Relaxed surfaces of CaRhIr (Imma)

Miller indices refer to the conventional cell with roughly a = 5.3 Å, b = 5.3 Å, c = 7.5 Å. A slab's termination, or an adsorbate's site, needn't be the most stable one. Unless it was free, the lattice is the bulk crystal's, which may come from another functional.

A (011) slab (16 Ca, 16 Ir and 16 Rh atoms), relaxed in r2SCAN:
48
Lattice="5.3295 0 0 0.2447 9.0854 0 0 0 32.5451" pbc="T T F"
Rh 1.486 6.839 7.646
Ca 4.163 5.255 8.047
Ca 1.37 0.813 8.179
Ir 1.504 5.254 9.619
Rh 2.924 7.549 9.628
Ir 5.475 7.57 9.626
Ir 4.008 0.783 9.781
Ir 2.795 3.04 9.771
Rh 5.364 3.034 9.781
Ca 4.145 5.325 11.347
Ca 1.348 0.735 11.369
Rh 1.397 3.722 11.886
Rh 4.212 8.379 11.909
Ca 1.498 6.788 12.376
Ca 4.035 2.287 12.497
Ir 1.388 2.257 14.084
Ir 0.14 4.579 14.085
Rh 2.735 4.561 14.114
Ir 4.17 6.798 14.069
Rh 0.248 9.055 14.068
Ir 2.871 9.06 14.075
Ca 4.062 2.264 15.713
Ca 1.508 6.825 15.723
Rh 1.355 0.78 16.294
Rh 4.104 5.258 16.251
Ca 1.397 3.774 16.832
Ca 4.196 8.299 16.822
Rh 2.724 1.477 18.431
Ir 5.318 1.459 18.46
Ir 4.071 3.781 18.461
Ir 2.833 6.063 18.47
Rh 5.456 6.068 18.477
Ir 1.534 8.326 18.477
Ca 1.424 3.751 20.048
Ca 4.206 8.335 20.169
Rh 1.492 6.745 20.636
Rh 4.062 2.316 20.659
Ca 1.314 0.713 21.198
Ca 4.111 5.303 21.176
Rh 0.095 3.004 22.764
Ir 2.664 2.998 22.774
Ir 1.451 5.255 22.764
Ir 3.955 0.784 22.926
Ir 0.228 7.553 22.919
Rh 2.78 7.574 22.917
Ca 4.089 5.225 24.366
Ca 1.296 0.783 24.498
Rh 4.217 8.285 24.899

A (011) slab (8 Ca, 8 Ir and 8 Rh atoms), relaxed in r2SCAN with the first 12 atoms held:
24
Lattice="5.2058 0 0 2.6029 4.6507 0 0 0 31.9899" pbc="T T F"
Rh 2.603 3.091 11.891
Ca 5.206 4.629 12.446
Ir 1.301 2.311 14.082
Ir 3.904 2.311 14.082
Rh 2.603 4.636 14.082
Ca 5.206 4.643 15.717
Rh 5.206 1.531 16.273
Ca 2.603 3.069 16.828
Ir 1.301 0.751 18.463
Ir 3.904 0.751 18.463
Rh 5.206 3.076 18.463
Ca 2.603 3.083 20.099
Rh 5.206 4.594 7.677
Ca 5.206 1.626 7.995
Ir 3.831 3.922 9.646
Ir 6.58 3.922 9.646
Rh 2.603 1.56 9.71
Ca 5.206 1.587 11.317
Rh 5.206 4.635 20.684
Ca 5.206 1.515 21.152
Rh 2.603 1.528 22.815
Ir 3.882 3.823 22.824
Ir 6.53 3.823 22.824
Ca 5.206 1.507 24.342

A (001) slab (16 Ca, 16 Ir and 16 Rh atoms), relaxed in r2SCAN:
48
Lattice="5.3618 0 0 0 10.4116 0 0 0 30.221" pbc="T T F"
Rh 2.71 0 7.718
Rh 5.333 0 7.718
Ca 1.34 2.623 8.345
Ca 1.34 7.789 8.345
Ir 4.021 1.485 9.336
Ir 4.021 8.927 9.336
Ir 4.021 3.994 9.474
Ir 4.021 6.418 9.474
Ca 1.34 0 10.317
Ca 1.34 5.206 10.472
Rh 2.711 2.602 11.375
Rh 5.332 2.602 11.375
Rh 2.711 7.809 11.375
Rh 5.332 7.809 11.375
Ca 4.021 0 12.21
Ca 4.021 5.206 12.297
Ir 1.34 1.267 13.14
Ir 1.34 9.144 13.14
Ir 1.34 3.928 13.206
Ir 1.34 6.483 13.206
Ca 4.021 2.582 14.205
Ca 4.021 7.829 14.205
Rh 0.02 0 15.111
Rh 2.661 0 15.111
Rh 2.701 5.206 15.11
Rh 5.341 5.206 15.11
Ca 1.34 2.623 16.016
Ca 1.34 7.788 16.016
Ir 4.021 1.278 17.015
Ir 4.021 9.134 17.015
Ir 4.021 3.938 17.081
Ir 4.021 6.473 17.081
Ca 1.34 0 17.924
Ca 1.34 5.206 18.011
Rh 0.03 2.604 18.846
Rh 2.651 2.604 18.846
Rh 0.03 7.808 18.846
Rh 2.651 7.808 18.846
Ca 4.021 0 19.749
Ca 4.021 5.206 19.904
Ir 1.34 1.212 20.747
Ir 1.34 9.2 20.747
Ir 1.34 3.721 20.885
Ir 1.34 6.691 20.885
Ca 4.021 2.583 21.876
Ca 4.021 7.829 21.876
Rh 0.029 5.206 22.503
Rh 2.652 5.206 22.503

A (101) slab (16 Ca, 16 Ir and 16 Rh atoms), relaxed in r2SCAN:
48
Lattice="5.3295 0 0 -0.0646 9.2681 0 0 0 32.1997" pbc="T T F"
Ir 5.232 4.694 7.658
Ca 2.517 2.98 7.993
Ca 5.139 7.685 8.109
Rh 5.149 2.974 9.58
Ir 1.268 5.316 9.589
Rh 3.753 5.295 9.594
Rh 1.247 0.697 9.7
Ir 3.813 0.703 9.725
Rh 2.503 7.681 9.72
Ca 2.488 3.019 11.29
Ca 5.139 7.63 11.31
Ir 5.185 1.448 11.778
Ir 2.488 6.157 11.814
Ca 5.151 4.553 12.278
Ca 2.451 9.197 12.372
Ir 1.128 2.224 13.947
Rh 3.816 2.214 13.947
Rh 2.441 4.535 13.958
Rh 1.105 6.831 13.985
Ir 3.767 6.851 13.966
Rh 5.074 9.175 13.97
Ca 5.071 4.508 15.55
Ca 2.376 9.139 15.576
Ir 2.416 2.955 16.085
Ir 5.057 7.598 16.115
Ca 5.096 1.414 16.624
Ca 2.402 6.045 16.65
Rh 2.399 1.378 18.23
Rh 1.039 3.722 18.215
Ir 3.706 3.702 18.233
Rh 5.032 6.018 18.242
Ir 1.015 8.329 18.252
Rh 3.657 8.339 18.253
Ca 5.022 1.356 19.828
Ca 2.321 6 19.922
Ir 4.984 4.396 20.386
Ir 2.287 9.105 20.422
Ca 2.334 2.923 20.89
Ca 4.984 7.534 20.91
Rh 0.961 0.588 22.5
Ir 3.724 0.582 22.474
Rh 4.97 2.873 22.48
Ir 0.875 5.237 22.611
Rh 3.72 5.258 22.605
Rh 2.324 7.579 22.619
Ca 2.333 2.868 24.091
Ca 4.956 7.573 24.207
Ir 2.241 5.859 24.542

A (013) slab (20 Ca, 20 Ir and 20 Rh atoms), relaxed in r2SCAN:
60
Lattice="9.2683 0 0 -2.924 9.9925 0 0 0 26.4733" pbc="T T F"
Rh 4.747 9.527 7.722
Ca 0.366 8.289 8.24
Ca 1.725 3.158 8.264
Rh -0.633 5.23 8.703
Rh 0.616 0.184 8.766
Ir 5.48 0.27 8.785
Ca 7.631 2.322 8.806
Ir 4.62 2.778 8.808
Ir 3.942 5.134 8.806
Ca 6.245 7.168 8.811
Ir 3.308 7.725 8.785
Rh 3.055 0.892 9.708
Rh 1.621 5.897 9.712
Ca 4.801 9.532 10.71
Ca 6.225 4.545 10.756
Ir 0.738 1.607 10.886
Ir 0.04 4.063 10.901
Ir -0.653 6.619 10.874
Ir -1.387 9.037 10.857
Rh 5.45 1.576 10.995
Rh 3.95 6.597 10.996
Ca 1.676 8.634 11.231
Ca 3.116 3.617 11.255
Rh 7.738 2.271 12.054
Rh 6.301 7.268 12.098
Ca 3.047 0.882 12.949
Ca 1.588 5.896 12.945
Ir 6.17 0.45 13.237
Rh 0.812 2.96 13.239
Ir 4.708 5.446 13.237
Rh -0.664 7.932 13.235
Ir 3.983 7.955 13.194
Ir 5.434 2.937 13.279
Ca 0.026 0.018 13.524
Ca -1.439 4.995 13.529
Rh 3.116 3.624 14.375
Rh 1.679 8.621 14.42
Ca 7.74 2.258 15.242
Ca 6.301 7.274 15.218
Rh 5.467 4.294 15.477
Rh 3.967 9.316 15.479
Ir 1.535 1.854 15.616
Ir 0.802 4.272 15.6
Ir 0.108 6.829 15.572
Ir -0.59 9.285 15.587
Ca 3.192 6.347 15.717
Ca 4.616 1.36 15.763
Rh 0.018 0.007 16.765
Rh 7.796 4.994 16.761
Ir 6.861 0.63 17.688
Rh 2.457 0.715 17.707
Ir 6.109 3.167 17.689
Ca 3.172 3.723 17.662
Ir 5.475 5.758 17.667
Ir 4.797 8.114 17.665
Ca 1.786 8.57 17.668
Rh 0.782 5.662 17.77
Ca -0.217 2.602 18.233
Ca -1.576 7.734 18.209
Rh 4.67 1.365 18.752
